Relaxed structures: amorphous SiO2/HfO2 with an oxide layer of 75% Ga and 25% B

Each slab has the added oxide between SiO2 below and HfO2 above. Learned potentials melted, quenched and relaxed it. DFT then relaxed only its middle, for up to 12 steps.

A slab (B2Ga6Hf24O108Si24), relaxed in r2SCAN:
164
Lattice="10.5 0 0 0 10.5 0 0 0 29" pbc="T T F"
O 1.267 0.123 5.453
O 6.557 0.323 5.647
O 2.345 2.781 5.625
O 0.49 7.967 5.558
O 9.202 10.196 5.694
O 3.813 0.568 5.765
O 9.549 5.747 5.946
Si 0.176 9.542 6.025
Si 2.338 1.19 6.082
O 1.743 5.409 6.11
O 5.148 8.707 6.054
O 7.135 4.186 6.271
O 4.388 4.452 6.338
Si 0.481 6.482 6.343
Si 5.132 10.328 6.31
O 7.004 6.656 6.367
Si 2.765 4.144 6.48
Si 8.097 5.47 6.647
Si 7.849 10.387 6.578
Si 6.256 7.944 6.985
Si 5.749 4.013 7.162
O 7.51 8.94 7.249
O 0.181 9.492 7.639
O 1.971 1.234 7.666
O 5.652 2.505 7.715
O 7.8 0.941 7.84
O 5.297 0.058 7.936
O 0.517 6.892 7.917
O 2.685 3.723 8.05
O 8.501 5.274 8.222
O 5.387 7.601 8.316
Si 6.307 1.23 8.487
O 5.978 4.854 8.552
Si 0.326 8.301 8.707
Si 2.272 2.344 8.796
O 0.844 2.811 9.386
Si 7.346 5.172 9.39
O 1.632 8.535 9.634
O 9.529 8.404 9.681
O 7.055 6.644 9.937
Si 5.603 7.373 9.904
O 3.227 1.788 9.98
O 6.546 1.319 10.058
O 9.22 1.83 10.306
O 4.282 6.6 10.486
O 7.601 4.245 10.703
Si 0.095 2.52 10.765
Si 7.882 1.256 10.987
O 5.96 8.564 10.994
Si 1.75 8.882 11.212
Si 9.301 8.981 11.184
O 8.287 10.238 11.32
Si 2.761 1.188 11.436
O 2.805 10.067 11.433
O 2.397 4.942 11.491
O 1.178 1.592 11.6
O 10.319 3.783 11.729
Si 3.23 6.293 11.689
O 0.278 9.274 11.787
O 2.271 7.567 11.994
O 8.494 7.911 12.065
Si 6.884 8.015 12.246
O 7.507 2.162 12.266
Si 7.292 3.769 12.257
O 6.495 6.459 12.424
O 3.676 1.736 12.627
O 5.704 4.086 12.648
Ga 1.334 4.085 12.657
O 4.005 6.128 13.127
Si 5.495 5.562 13.275
O 8.053 4.393 13.551
O 6.54 8.683 13.676
O 1.601 2.894 14.012
Ga 3.36 1.707 14.402
O 1.791 5.539 14.625
O 7.419 0.895 14.806
O 5.92 5.798 14.846
B 6.256 1.575 15.104
O 2.655 0.153 15.159
O 5.069 0.833 15.159
O 0.608 8.211 15.329
O 6.278 2.899 15.372
Hf 6.49 7.773 15.387
O 4.362 8.086 15.369
Ga 1.826 3.945 15.48
Hf 7.522 4.464 15.466
Hf 2.379 7.199 15.508
O 8.218 9.111 15.822
O 3.328 2.922 15.892
Si 8.278 0.248 15.997
O 9.861 0.569 15.953
O 8.217 6.53 15.967
O 9.142 3.643 16.191
Hf 1.076 10.169 16.228
Ga 9.499 7.885 16.46
Hf 4.346 9.867 16.566
O 2.607 8.89 16.894
O 0.86 3.787 17.04
B 10.013 3.264 17.13
O 5.993 8.734 17.159
O 7.539 0.794 17.341
O 2.082 6.391 17.32
Ga 3.306 2.335 17.649
O 6.661 4.995 17.568
O 1.821 1.087 17.674
O 0.298 8.767 17.709
O 4.737 1.143 17.862
O 9.748 2.426 18.149
Ga 8.086 5.954 18.302
O 8.594 7.749 18.278
O 3.676 3.894 18.554
O 9.728 5.245 18.585
Hf 2.526 8.023 18.73
Hf 1.087 4.904 18.843
O 4.089 9.306 18.792
Hf 6.451 1.244 18.882
O 4.267 6.732 19.064
Hf 0.447 1.287 19.23
Hf 5.327 4.835 19.152
Hf 5.727 8.248 19.156
O 9.337 0.052 19.454
Hf 9.897 8.764 19.499
O 6.502 3.104 19.631
O 1.381 3.06 19.729
O 6.793 6.454 19.708
O 1.386 9.753 19.717
O 1.4 6.689 19.773
O 6.668 9.962 19.751
O 5.474 4.792 21.348
O 0.23 1.292 21.358
O 5.476 1.298 21.363
O 0.222 4.796 21.362
O 0.223 8.287 21.364
O 5.476 8.287 21.357
O 2.754 1.29 21.557
O 8.003 1.294 21.551
O 2.748 4.792 21.55
O 8.001 4.794 21.561
O 2.751 8.29 21.551
O 8.002 8.295 21.564
Hf 1.638 3.041 21.841
Hf 6.887 3.045 21.842
Hf 1.633 6.541 21.845
Hf 6.889 6.543 21.842
Hf 1.639 10.04 21.843
Hf 6.89 10.044 21.847
Hf 4.222 1.292 22.946
Hf 9.474 1.294 22.94
Hf 4.224 4.791 22.933
Hf 9.472 4.793 22.949
Hf 4.222 8.289 22.939
Hf 9.474 8.293 22.951
O 0.267 3.045 23.313
O 5.516 3.048 23.314
O 0.266 6.544 23.323
O 5.515 6.538 23.309
O 0.267 10.043 23.314
O 5.516 10.041 23.314
O 3.076 3.043 23.367
O 8.325 3.042 23.37
O 3.075 6.541 23.366
O 8.324 6.544 23.376
O 3.076 10.039 23.37
O 8.327 10.05 23.375

A slab (B2Ga6Hf24O108Si24), relaxed in r2SCAN:
164
Lattice="10.5 0 0 0 10.5 0 0 0 29" pbc="T T F"
O 7.506 3.908 5.311
O 5.923 6.235 5.501
O 10.264 2.8 5.589
Si 8.931 3.667 6.097
O 4.933 3.802 6.144
Si 6.281 4.722 6.072
O 3.517 6.931 6.13
O 5.306 8.948 6.143
O 1.143 0.468 6.219
O 2.437 2.69 6.225
O 4.754 1.205 6.437
O 9.44 5.187 6.407
Si 5.055 7.336 6.367
Si 0.943 2.064 6.504
O 1.452 8.335 6.625
Si 3.985 2.627 6.774
O 1.377 5.684 6.95
Si 2.263 7.018 7.133
Si 4.836 10.209 7.101
Si 1.723 9.815 7.204
O 8.547 2.899 7.48
O 3.308 9.922 7.529
O 6.855 5.044 7.562
Si 10.419 5.594 7.628
O 5.298 7.05 7.954
O 0.447 2.175 8.074
O 3.798 2.827 8.378
O 10.167 6.987 8.405
O 5.816 10.239 8.407
Si 6.586 6.3 8.546
O 7.691 7.498 8.611
O 1.031 9.946 8.625
Si 9.658 3 8.659
O 2.628 7.058 8.713
O 10.247 4.505 8.811
Si 9.071 7.559 9.479
Si 4.034 2.163 9.821
Si 5.366 0.263 9.901
O 3.724 0.552 9.885
O 6.45 5.608 9.973
O 9.647 8.968 10.007
O 5.65 1.902 10.083
O 9.02 2.546 10.052
Si 0.718 9.431 10.135
Si 2.539 6.937 10.289
O 1.79 5.559 10.595
O 1.581 8.163 10.668
O 8.755 6.637 10.796
O 3.233 2.943 11.013
O 4.011 6.958 10.984
O 5.804 9.889 11.154
Si 7.421 5.828 11.257
O 1.037 10.453 11.376
Si 8.882 3.125 11.572
Ga 1.323 4.279 11.637
O 7.895 4.386 11.76
O 10.352 3.515 12.071
O 4.774 4.652 12.151
Si 4.808 6.258 12.223
O 6.404 6.593 12.271
O 8.304 1.968 12.493
Si 3.81 3.43 12.501
O 7.841 9.13 12.481
Si 6.383 9.716 12.679
Si 1.439 9.838 12.87
O 2.864 9.039 13.011
O 2.393 4.033 13.108
O 0.308 8.807 13.316
O 4.45 2.331 13.417
O 6.438 0.598 13.568
O 4.012 6.714 13.566
O 5.377 8.873 13.617
Ga 9.088 8.999 13.783
O 1.665 0.592 13.888
Si 7.81 1.355 13.886
Si 3.928 8.306 13.97
O 8.967 0.31 14.423
Ga 1.673 4.073 14.911
O 0.4 2.871 15.049
O 1.026 5.78 15.028
O 8.615 7.831 15.027
B 1.963 0.583 15.24
Ga 4.299 2.239 15.22
O 7.84 2.331 15.182
O 3.544 8.255 15.565
O 3.219 0.842 15.714
O 3.258 3.746 15.73
O 8.186 5.042 15.722
Hf 9.764 1.608 15.903
Hf 9.628 6.435 15.927
Ga 2.247 6.92 15.916
O 0.892 0.332 16.111
O 5.502 2.861 16.448
O 0.847 7.935 16.4
Hf 7.379 3.701 16.875
O 2.875 5.893 17.315
O 9.222 2.791 17.419
O 9.215 0.195 17.524
O 5.893 5.045 17.636
O 5.939 8.007 17.552
O 9.155 8.139 17.627
Hf 4.085 4.039 17.656
O 9.729 5.605 17.714
O 5.875 0.083 17.753
Hf 4.306 9.307 17.842
Hf 0.429 9.36 17.754
O 2.416 10.027 17.922
Hf 7.507 9.255 18.064
O 2.092 3.241 18.197
O 4.224 2.355 18.849
O 7.244 2.447 18.857
B 1.094 3.648 19.047
Hf 9.091 1.562 19.13
Hf 5.918 6.491 19.074
O 3.986 7.801 19.135
Hf 2.39 1.217 19.16
Ga 5.771 1.365 19.23
Hf 2.389 6.577 19.175
Hf 9.239 6.727 19.183
O 0.734 7.723 19.155
O 0.548 0.048 19.523
O 0.423 2.57 19.547
O 0.961 4.934 19.543
O 4.092 5.198 19.537
O 7.493 7.854 19.496
O 7.737 0 19.646
O 7.643 5.367 19.594
O 4.131 10.498 19.623
O 2.375 1.134 21.248
O 5.876 1.138 21.248
O 9.376 1.133 21.25
O 2.374 6.381 21.232
O 5.872 6.385 21.232
O 9.378 6.382 21.235
O 2.375 3.852 21.433
O 5.877 3.857 21.435
O 9.379 3.852 21.431
O 2.374 9.107 21.44
O 5.877 9.11 21.443
O 9.374 9.106 21.439
Hf 0.627 4.969 21.714
Hf 4.125 4.968 21.714
Hf 7.629 4.968 21.712
Hf 0.625 10.221 21.731
Hf 4.125 10.221 21.73
Hf 7.626 10.222 21.733
Hf 2.376 2.384 22.831
Hf 5.877 2.386 22.83
Hf 9.378 2.386 22.83
Hf 2.374 7.627 22.821
Hf 5.875 7.628 22.821
Hf 9.375 7.63 22.823
O 0.629 1.087 23.207
O 4.127 1.086 23.206
O 7.627 1.089 23.207
O 0.626 3.531 23.249
O 4.125 3.529 23.247
O 7.629 3.531 23.245
O 0.628 6.332 23.191
O 4.124 6.331 23.189
O 7.624 6.334 23.185
O 0.623 8.774 23.253
O 4.123 8.772 23.251
O 7.626 8.774 23.254

A slab (B2Ga6Hf24O108Si24), relaxed in r2SCAN:
164
Lattice="10.5 0 0 0 10.5 0 0 0 29" pbc="T T F"
O 0.204 5.249 5.487
O 2.096 7.242 5.62
O 9.776 2.42 5.742
O 10 7.893 5.843
O 7.37 8.236 5.825
O 7.091 1.838 5.888
O 4.869 7.239 5.956
O 8.949 10.359 5.951
Si 0.604 6.722 6.108
Si 10.411 3.842 6.324
Si 8.625 1.405 6.374
Si 8.78 8.806 6.424
O 4.255 3.054 6.492
Si 3.409 7.758 6.465
O 3.461 9.398 6.49
Si 6.324 7.329 6.678
Si 5.748 2.313 6.775
O 1.421 3.504 6.907
O 7.015 5.874 6.867
O 9.135 4.276 7.237
O 5.224 0.851 7.296
Si 2.862 2.906 7.414
Si 3.783 0.12 7.521
O 2.651 1.291 7.483
O 6.499 3.457 7.647
Si 7.624 4.631 7.691
O 0.657 6.54 7.725
O 3.221 7.095 7.943
O 8.755 1.414 8.017
O 6.136 8.044 8.142
O 8.639 8.682 8.072
Si 1.826 6.92 8.767
O 3.176 3.6 8.872
Si 7.291 8.768 9.032
O 3.758 9.966 8.982
O 7.843 4.937 9.255
O 7.026 10.352 9.28
Si 7.907 1.218 9.431
O 1.732 8.351 9.595
O 1.891 5.715 9.818
O 6.93 2.476 9.904
Si 2.48 4.26 10.147
Si 3.052 9.151 10.201
Si 7.346 3.989 10.447
O 7.35 7.789 10.362
O 8.916 1.096 10.709
O 1.3 3.275 10.665
O 4.027 7.98 10.783
O 6.365 5.101 11.111
O 8.589 3.652 11.412
O 3.528 4.4 11.379
Si 6.96 6.622 11.468
O 2.841 10.136 11.492
Si 8.927 2.158 11.945
Si 1.276 2.907 12.243
Si 4.296 7.603 12.342
O 8.228 6.346 12.425
O 5.811 7.139 12.456
O 10.364 2.289 12.616
O 2.427 1.937 12.75
Si 3.104 4.928 12.863
O 3.208 6.52 12.867
O 7.872 1.844 13.139
O 1.552 4.344 13.087
Si 3.183 10.148 13.125
O 4.219 8.88 13.308
Si 8.281 5.683 13.915
O 1.913 9.62 13.934
O 4.087 0.727 14.041
O 3.919 4.175 14.039
O 7.393 4.303 14.127
O 9.781 5.235 14.186
B 0.598 9.595 14.345
Ga 3.206 2.386 14.381
O 0.001 0.295 14.469
Si 7.845 2.781 14.481
O 0.07 8.369 14.652
O 7.822 6.776 15.031
O 9.3 2.682 15.253
Hf 0.367 4.2 15.432
O 6.846 2.111 15.549
O 1.758 2.759 15.49
O 4.789 6.304 15.458
Ga 8.998 8.113 15.477
Ga 5.295 0.956 15.607
O 5.668 9.648 15.836
Ga 9.589 0.801 15.921
O 4.338 2.547 15.898
Ga 4.462 4.565 15.928
Ga 4.825 8.002 15.948
O 8.37 9.787 15.897
O 1.001 5.876 16.383
O 3.49 8.373 17.216
O 0.492 0.622 17.33
O 3.174 4.358 17.347
O 8.652 7.636 17.33
O 0.269 3.591 17.357
O 5.818 4.475 17.4
O 3.095 0.804 17.535
O 8.443 1.127 17.471
O 8.34 4.411 17.477
O 6.066 7.824 17.545
Hf 7.127 9.729 17.546
O 5.891 0.952 17.566
Hf 2.109 2.632 17.632
B 0.963 6.509 17.554
O 0.827 7.917 17.616
Hf 7.173 2.712 17.825
Hf 7.295 6.121 17.858
Hf 2.04 9.625 17.907
O 0.68 5.984 18.842
Hf 9.835 0.925 19.039
Hf 9.8 4.29 18.984
Hf 4.441 4.526 19.027
Hf 4.561 7.903 19.045
Hf 9.78 7.94 19.028
O 8.664 9.632 19.026
Hf 4.522 0.9 19.092
O 3.465 2.681 19.234
O 8.647 2.651 19.343
O 3.506 6.259 19.264
O 8.699 6.149 19.354
O 3.374 9.613 19.435
O 5.962 9.672 19.423
O 0.788 2.525 19.455
O 5.987 2.669 19.46
O 6.039 6.096 19.469
O 0.688 9.664 19.5
O 4.88 0.885 21.133
O 10.131 0.886 21.132
O 4.88 4.385 21.135
O 10.131 4.384 21.13
O 4.88 7.884 21.131
O 10.129 7.891 21.131
O 2.159 0.889 21.326
O 7.409 0.883 21.332
O 2.159 4.388 21.328
O 7.407 4.382 21.328
O 2.158 7.89 21.324
O 7.408 7.886 21.33
Hf 1.045 2.638 21.615
Hf 6.293 2.632 21.618
Hf 1.044 6.14 21.612
Hf 6.294 6.134 21.617
Hf 1.041 9.639 21.613
Hf 6.294 9.635 21.618
Hf 3.628 0.886 22.718
Hf 8.881 0.884 22.72
Hf 3.63 4.387 22.72
Hf 8.881 4.383 22.715
Hf 3.628 7.888 22.715
Hf 8.88 7.887 22.718
O 2.483 2.639 23.144
O 4.925 2.635 23.092
O 7.734 2.635 23.145
O 10.176 2.638 23.088
O 2.484 6.14 23.139
O 4.926 6.139 23.091
O 7.736 6.134 23.14
O 10.177 6.139 23.085
O 2.477 9.639 23.142
O 4.919 9.635 23.085
O 10.172 9.639 23.087
O 7.729 9.635 23.151

A slab (B2Ga6Hf24O108Si24), relaxed in r2SCAN:
164
Lattice="10.5 0 0 0 10.5 0 0 0 28" pbc="T T F"
O 5.003 0.852 5.048
O 7.592 0.254 5.057
O 8.409 8.034 5.062
O 2.281 0.068 5.334
O 10.147 10.115 5.283
O 7.334 5.437 5.434
O 4.732 4.597 5.497
O 6.743 2.852 5.603
Si 8.635 9.6 5.585
Si 6.46 1.243 5.717
Si 3.574 0.929 5.846
O 3.147 2.494 5.8
O 2.041 4.934 5.771
O 9.927 5.965 5.867
Si 8.407 6.592 5.893
Si 6.264 4.363 6.052
Si 3.355 4.049 6.186
Si 0.918 10.482 6.232
Si 0.693 5.272 6.638
O 0.814 1.424 6.954
O 8.428 9.501 7.194
O 3.861 0.274 7.321
O 6.341 0.931 7.31
O 0.218 3.897 7.303
O 7.872 6.981 7.385
O 0.94 9.397 7.436
O 5.873 8.886 7.501
O 6.105 4.55 7.684
O 3.555 4.084 7.811
O 1.153 6.205 7.866
Si 7.405 8.448 7.889
Si 0.314 2.493 8.044
Si 5.293 10.36 7.962
Si 1.113 7.904 8.302
O 9.287 2.164 8.437
Si 4.897 4.13 8.725
O 2.611 7.786 8.956
O 1.525 2.601 9.082
O 10.355 8.135 9.333
O 4.569 5.642 9.503
O 7.613 8.312 9.456
O 5.319 10.46 9.664
Si 9.2 1.435 9.931
O 5.51 3.311 9.928
Si 3.33 6.652 9.926
O 8.827 10.373 9.961
Si 9.036 8.772 10.083
O 2.225 5.666 10.578
O 0.129 1.33 10.708
Si 1.227 2.514 10.661
O 8.212 2.417 10.768
O 0.39 3.856 11.065
O 8.082 5.517 11.086
O 3.903 7.619 11.059
Si 5.504 10.415 11.337
O 2.578 2.399 11.448
Hf 6.324 4.538 11.355
Si 1.14 5.151 11.631
O 8.953 8.152 11.562
O 6.667 0.88 11.949
O 0.07 6.284 11.943
O 5.877 8.924 11.905
Si 8.941 6.554 11.965
O 4.19 0.345 12.232
Si 5.003 7.596 12.232
Si 7.78 2.002 12.29
O 5.818 6.216 12.256
O 4.831 3.754 12.631
Ga 3.121 3.195 12.971
O 7.176 3.39 12.956
O 1.868 4.67 13.039
O 9.162 1.726 13.089
O 8.653 6.486 13.549
O 4.153 7.574 13.623
Si 3.608 0.331 13.756
O 2.516 9.611 13.858
O 2.638 1.66 14.057
B 9.17 0.937 14.224
O 1.595 7.109 14.281
O 7.988 0.317 14.436
Ga 10.143 6.982 14.446
Si 2.859 8.146 14.435
Hf 5.689 3.948 14.512
O 3.668 4.033 14.787
O 4.694 0.357 14.936
O 10.295 0.83 14.989
Hf 1.939 5.089 15.11
O 6.528 8.137 15.056
Ga 7.922 9.224 15.193
O 9.634 8.439 15.375
O 0.033 5.656 15.641
Hf 1.403 1.511 15.812
O 0.997 3.456 15.801
O 5.592 5.468 15.821
O 5.513 2.715 16.049
O 3.357 8.098 15.959
Hf 5.28 7.554 16.35
O 2.565 0.066 16.622
O 8.412 3.024 16.79
O 3.051 5.614 16.762
Hf 4.624 0.878 16.946
O 8.111 9.513 17.032
Hf 9.754 4.369 17.135
O 3.203 2.551 17.237
Hf 4.541 4.179 17.22
O 8.746 6.187 17.338
O 5.219 9.457 17.346
Hf 9.621 8.078 17.436
O 0.579 1.791 17.883
O 0.997 7.598 17.91
O 6.262 7.308 18.12
O 0.24 9.977 18.114
O 6.338 1.097 18.218
B 10.222 0.747 18.313
O 6.2 4.269 18.34
Hf 2.317 9.503 18.347
Ga 7.479 2.675 18.414
O 0.908 4.482 18.408
Hf 2.178 6.139 18.526
Hf 6.892 9.486 18.535
Ga 7.342 5.812 18.625
Ga 1.979 2.926 18.673
O 3.473 0.573 18.921
O 9.014 0.964 18.898
O 3.362 7.818 18.921
O 8.674 4.284 18.997
O 3.447 4.412 18.982
O 8.553 8.107 19.068
O 2.218 2.604 20.572
O 7.466 2.607 20.583
O 2.215 6.108 20.576
O 7.462 6.11 20.589
O 2.213 9.599 20.572
O 7.461 9.603 20.585
O 4.746 2.603 20.773
O 9.993 2.605 20.777
O 4.745 6.104 20.77
O 9.991 6.105 20.777
O 4.742 9.601 20.778
O 9.989 9.601 20.781
Hf 3.633 0.852 21.055
Hf 8.881 0.853 21.067
Hf 3.631 4.353 21.055
Hf 8.879 4.354 21.07
Hf 3.628 7.851 21.058
Hf 8.875 7.853 21.071
Hf 0.971 2.601 22.16
Hf 6.216 2.602 22.167
Hf 0.966 6.102 22.163
Hf 6.21 6.102 22.17
Hf 0.969 9.599 22.162
Hf 6.215 9.601 22.17
O 2.264 0.85 22.526
O 7.511 0.855 22.538
O 2.264 4.349 22.529
O 7.511 4.35 22.544
O 2.264 7.855 22.536
O 7.511 7.857 22.549
O 5.069 0.854 22.589
O 10.324 0.853 22.589
O 5.068 4.355 22.586
O 10.323 4.355 22.591
O 5.067 7.849 22.589
O 10.322 7.85 22.593

A slab (B2Ga6Hf24O108Si24), relaxed in r2SCAN:
164
Lattice="10.5 0 0 0 10.5 0 0 0 29" pbc="T T F"
O 1.678 7.81 5.347
O 2.26 10.498 5.58
O 1.025 2.388 5.79
O 1.518 5.007 5.845
O 9.948 6.637 5.812
O 4.038 8.484 5.999
O 7.526 5.428 6.118
Si 1.042 6.544 6.129
Si 2.509 8.99 6.105
O 3.497 2.172 6.445
Si 2.102 1.363 6.455
O 5.747 3.474 6.52
O 9.637 4.157 6.538
O 5.216 6.1 6.48
O 5.687 0.768 6.605
Si 0.705 3.779 6.565
Si 9.001 5.64 6.667
Si 6.244 4.941 6.966
Si 4.938 7.596 7.008
Si 4.978 2.168 7.06
O 6.199 8.6 7.28
O 1.365 6.654 7.728
O 2.074 9.091 7.658
Si 6.011 10.142 7.746
O 1.629 1.094 8.004
O 0.963 3.523 8.167
O 8.922 6.267 8.159
O 7.383 0.137 8.414
O 4.189 7.248 8.376
O 9.574 1.588 8.463
O 6.573 4.87 8.573
O 4.911 2.234 8.703
Si 1.471 7.997 8.653
Si 0.591 2.062 8.807
O 4.709 10.22 8.772
O 10.448 8.305 9.08
Si 8.236 1.189 9.282
O 7.469 2.58 9.439
Si 9.547 6.986 9.453
Si 4.026 1.023 9.56
Si 6.886 3.994 9.92
Si 3.751 6.931 9.898
O 2.327 7.716 9.982
O 2.792 0.019 10.106
O 3.533 5.385 10.231
O 0.006 5.913 10.271
O 1.006 2.053 10.369
O 8.327 7.367 10.477
O 8.049 4.79 10.749
O 8.531 0.638 10.759
O 3.596 2.067 10.783
O 4.817 7.642 10.93
O 5.762 3.824 11.02
Si 1.816 0.816 11.116
Ga 3.987 3.851 11.122
O 0.486 10.347 11.381
Si 8.002 6.183 11.564
Si 0.153 5.56 11.837
Si 9.586 0.403 11.94
O 0.169 3.984 12.28
O 1.522 6.239 12.383
O 6.636 6.372 12.382
Si 5.345 7.372 12.43
O 9.307 6.15 12.575
O 2.296 0.847 12.714
O 9.877 1.788 12.818
O 3.256 4.189 12.804
O 8.903 9.83 12.924
B 10.324 3.025 13.165
Si 2.835 5.662 13.198
O 4.071 6.722 13.244
O 5.935 8.659 13.218
O 1.323 8.86 13.613
Si 1.921 10.328 13.88
Hf 7.452 9.529 14.163
O 10.441 3.273 14.58
O 2.088 5.794 14.71
Ga 1.175 7.499 14.749
O 5.982 0.254 14.937
O 3.154 10.119 14.938
O 0.937 0.549 15.046
O 8.398 0.912 15.136
O 10.232 6.617 15.545
O 8.052 8.343 15.588
Hf 10.005 1.668 16.002
Hf 0.625 4.822 15.962
O 5.967 2.928 16.077
Ga 6.949 1.407 16.184
Hf 4.691 9.972 16.178
O 4.999 8.12 16.47
O 1.697 8.278 16.466
Ga 1.75 10.124 16.534
Hf 8.65 7.239 17.095
O 0.119 3.248 17.171
O 4.82 5.141 17.336
O 2.076 5.235 17.3
Si 5.501 3.649 17.414
O 0.278 0.303 17.494
O 3.197 0.266 17.544
O 6.077 0.309 17.506
O 8.448 1.677 17.494
O 7.232 5.944 17.617
O 10.168 5.675 17.742
Hf 5.522 7.036 18.009
O 4.115 3.011 18.112
Hf 1.286 7.068 18.105
O 10.012 8.221 18.286
O 7.295 8.353 18.316
O 6.583 3.408 18.589
O 3.378 6.974 18.628
B 8.691 1.721 18.822
Hf 3.288 4.837 18.916
Hf 3.227 1.542 19.145
Hf 10.494 4.229 19.219
Hf 6.564 9.944 19.224
Hf 0.059 9.879 19.281
O 1.952 3.256 19.355
O 9.172 2.744 19.509
Ga 7.081 4.881 19.466
O 1.642 8.589 19.486
O 5.111 8.572 19.491
O 8.569 0.444 19.569
O 5.291 5.693 19.8
O 1.477 5.758 19.801
O 1.575 0.62 19.855
O 4.967 0.741 19.857
O 8.747 5.491 19.875
Ga 3.386 8.361 19.975
O 3.382 4.503 21.446
O 6.884 4.503 21.447
O 10.385 4.505 21.449
O 3.384 9.753 21.435
O 6.881 9.756 21.435
O 10.384 9.759 21.433
O 3.383 1.78 21.629
O 6.883 1.78 21.633
O 10.383 1.784 21.631
O 3.384 7.027 21.64
O 6.885 7.028 21.639
O 10.384 7.03 21.629
Hf 1.633 0.665 21.917
Hf 5.132 0.663 21.915
Hf 8.633 0.666 21.916
Hf 1.633 5.913 21.93
Hf 5.134 5.913 21.931
Hf 8.634 5.912 21.931
Hf 3.384 3.245 23.025
Hf 6.883 3.245 23.027
Hf 10.384 3.246 23.029
Hf 3.384 8.502 23.022
Hf 6.885 8.502 23.021
Hf 10.384 8.5 23.016
O 1.633 2.096 23.448
O 5.132 2.097 23.445
O 8.633 2.097 23.449
O 1.635 4.539 23.402
O 5.132 4.539 23.4
O 8.633 4.538 23.403
O 1.632 9.791 23.387
O 5.132 9.792 23.389
O 8.63 9.792 23.385
O 1.629 7.351 23.451
O 5.134 7.352 23.454
O 8.637 7.353 23.451

A slab (B2Ga6Hf24O108Si24), relaxed in r2SCAN:
164
Lattice="10.5 0 0 0 10.5 0 0 0 29" pbc="T T F"
O 0.426 2.668 5.409
O 3.056 2.138 5.531
O 5.72 2.302 5.474
O 8.345 2.953 5.562
O 6.562 4.777 6.04
Si 6.883 3.196 6.169
Si 4.426 1.811 6.322
Si 9.728 3.36 6.27
Si 1.737 2.535 6.365
O 10.031 4.957 6.395
O 4.343 6.039 6.364
O 3.531 8.483 6.442
O 1.696 6.511 6.543
O 4.562 0.267 6.699
Si 3.181 6.99 6.944
O 1.871 3.975 7.133
Si 5.746 5.693 7.089
Si 0.891 5.282 7.235
O 1.403 1.349 7.441
O 6.633 6.939 7.577
Si 4.098 9.515 7.565
O 4.299 2.592 7.745
O 6.863 2.815 7.764
O 9.836 2.84 7.824
O 9.449 0.381 8.299
Si 0.095 1.511 8.397
O 5.412 4.876 8.45
O 5.341 8.984 8.454
Si 5.512 3.273 8.564
O 3.284 7.019 8.579
O 7.892 8.933 8.626
O 2.936 9.624 8.717
O 0.522 5.616 8.773
Si 6.588 8.017 8.781
Si 2.735 8.229 9.546
Si 8.61 10.105 9.454
O 1.178 7.927 9.813
O 0.61 1.494 9.965
Si 0.528 6.472 10.108
O 6.197 7.278 10.107
O 7.537 0.561 10.197
O 5.535 3.109 10.159
O 9.524 6.786 10.585
O 9.44 9.42 10.678
O 3.406 8.213 11.004
O 1.34 5.67 11.253
Si 1.153 1.548 11.513
Si 6.263 3.737 11.486
O 6.877 5.233 11.476
Si 9.221 8.071 11.541
Si 6.519 6.806 11.591
O 2.677 0.898 11.671
Si 7.124 1.066 11.686
O 5.514 0.782 11.813
O 7.435 2.662 11.768
O 1.147 3.112 11.898
O 7.715 7.787 12.055
Si 1.001 4.617 12.445
Si 4.057 0.619 12.536
O 5.208 7.092 12.476
Si 3.902 8.036 12.517
O 0.158 0.823 12.589
O 5.181 3.727 12.672
O 8.052 0.396 12.831
O 10.156 7.979 12.864
O 10.08 4.961 13.126
O 4.102 9.571 13.091
O 2.196 4.733 13.566
Si 9.416 0.712 13.682
O 2.944 7.497 13.717
O 4.035 1.682 13.768
Ga 9.463 6.401 14.036
Si 5.084 2.943 14.084
Ga 0.519 8.802 14.459
O 9.257 2.015 14.639
O 6.47 2.418 14.623
O 7.836 6.817 14.596
O 9.713 10.011 14.732
Ga 2.05 6.159 14.882
Ga 2.57 3.427 15.011
O 0.395 7.049 15.068
O 5.635 7.661 15.149
O 4.296 3.82 15.164
O 2.01 9.603 15.2
B 6.627 6.718 15.255
O 1.577 1.987 15.485
Hf 3.888 8.464 15.549
O 5.145 10.256 15.737
Ga 7.712 2.64 15.874
Ga 10.46 2.792 15.976
O 9.025 4.027 16.023
O 1.537 4.659 15.962
O 6.38 5.635 16.054
O 3.043 6.795 16.313
B 4.613 0.654 16.422
Hf 1.76 0.274 16.933
O 3.816 1.491 16.965
O 7.684 1.304 17.186
O 10.418 1.262 17.228
O 3.312 9.319 17.403
O 7.509 8.963 17.458
O 7.067 3.646 17.582
O 0.319 9.323 17.561
O 0.279 3.686 17.778
O 3.719 4.212 17.816
Hf 5.598 5.129 17.794
Hf 8.933 10.302 17.793
Hf 8.928 4.877 17.893
Hf 1.863 5.129 17.966
O 10.398 6.253 18.146
O 5.125 6.966 18.439
O 7.492 6.078 18.587
O 2.028 1.382 18.782
O 2.213 6.797 19.026
Hf 7.006 7.977 19.035
O 5.404 1.413 19.136
Hf 7.148 2.286 19.123
Hf 3.795 2.56 19.095
Hf 0.421 7.986 19.108
Hf 3.69 8.264 19.096
Hf 0.228 2.291 19.204
O 8.966 1.114 19.404
O 9.01 8.866 19.523
O 8.956 3.754 19.562
O 1.925 3.853 19.636
O 5.524 3.922 19.613
O 5.453 9.148 19.661
O 1.937 9.217 19.687
O 0.219 7.928 21.248
O 3.72 7.928 21.249
O 0.219 2.676 21.259
O 3.721 2.676 21.256
O 7.229 2.674 21.259
O 7.224 7.923 21.251
O 0.219 10.454 21.443
O 3.723 10.454 21.445
O 7.222 10.451 21.44
O 0.217 5.202 21.451
O 3.719 5.201 21.452
O 7.221 5.2 21.451
Hf 1.967 4.087 21.742
Hf 5.47 4.089 21.743
Hf 8.969 4.083 21.746
Hf 1.969 9.34 21.729
Hf 5.471 9.337 21.733
Hf 8.97 9.334 21.729
Hf 0.219 1.419 22.838
Hf 3.722 1.423 22.838
Hf 7.223 1.416 22.838
Hf 0.218 6.675 22.835
Hf 3.717 6.676 22.835
Hf 7.22 6.673 22.838
O 1.971 2.714 23.213
O 5.469 2.715 23.213
O 8.97 2.711 23.221
O 1.966 7.968 23.201
O 5.466 7.969 23.207
O 8.97 7.966 23.207
O 1.97 0.273 23.258
O 5.474 0.273 23.261
O 8.968 0.268 23.259
O 1.967 5.526 23.266
O 5.469 5.529 23.265
O 8.967 5.524 23.268
